Relaxed surfaces of Ga2GeO5 (C2/m)

Miller indices refer to the conventional cell with roughly a = 12.4 Å, b = 3.0 Å, c = 10.1 Å, beta = 91.8°. A slab's termination, or an adsorbate's site, needn't be the most stable one. Unless it was free, the lattice is the bulk crystal's, which may come from another functional.

A (001) slab (8 Ga, 4 Ge and 20 O atoms), relaxed in r2SCAN:
32
Lattice="2.9677 0 0 -1.4839 6.1812 0 0 0 33.0528" pbc="T T F"
O 1.581 2.886 6.876
Ge 0.097 3.176 7.781
O 0.098 4.794 8.453
O 0.096 2.188 9.229
Ga 1.58 5.375 9.721
O 1.58 0.18 10.3
Ga 1.58 2.034 10.541
O 1.58 3.996 11.059
O 0.096 1.947 11.858
Ga 0.095 3.898 12.496
O 0.095 5.775 13.023
Ga 0.095 0.62 13.2
O 1.579 3.519 13.635
O 0.095 1.569 14.776
Ge 1.579 2.73 15.278
O 0.095 3.768 15.939
O 1.578 2.089 17.071
Ge 0.094 3.127 17.732
O 1.578 4.288 18.234
O 0.094 2.338 19.375
Ga 1.578 5.237 19.81
O 1.578 0.082 19.987
Ga 1.578 1.959 20.514
O 1.577 3.91 21.152
O 0.093 1.861 21.951
Ga 0.093 3.823 22.469
O 0.093 5.678 22.71
Ga 0.093 0.482 23.289
O 1.577 3.669 23.781
O 1.575 1.063 24.557
Ge 1.576 2.681 25.229
O 0.092 2.971 26.134
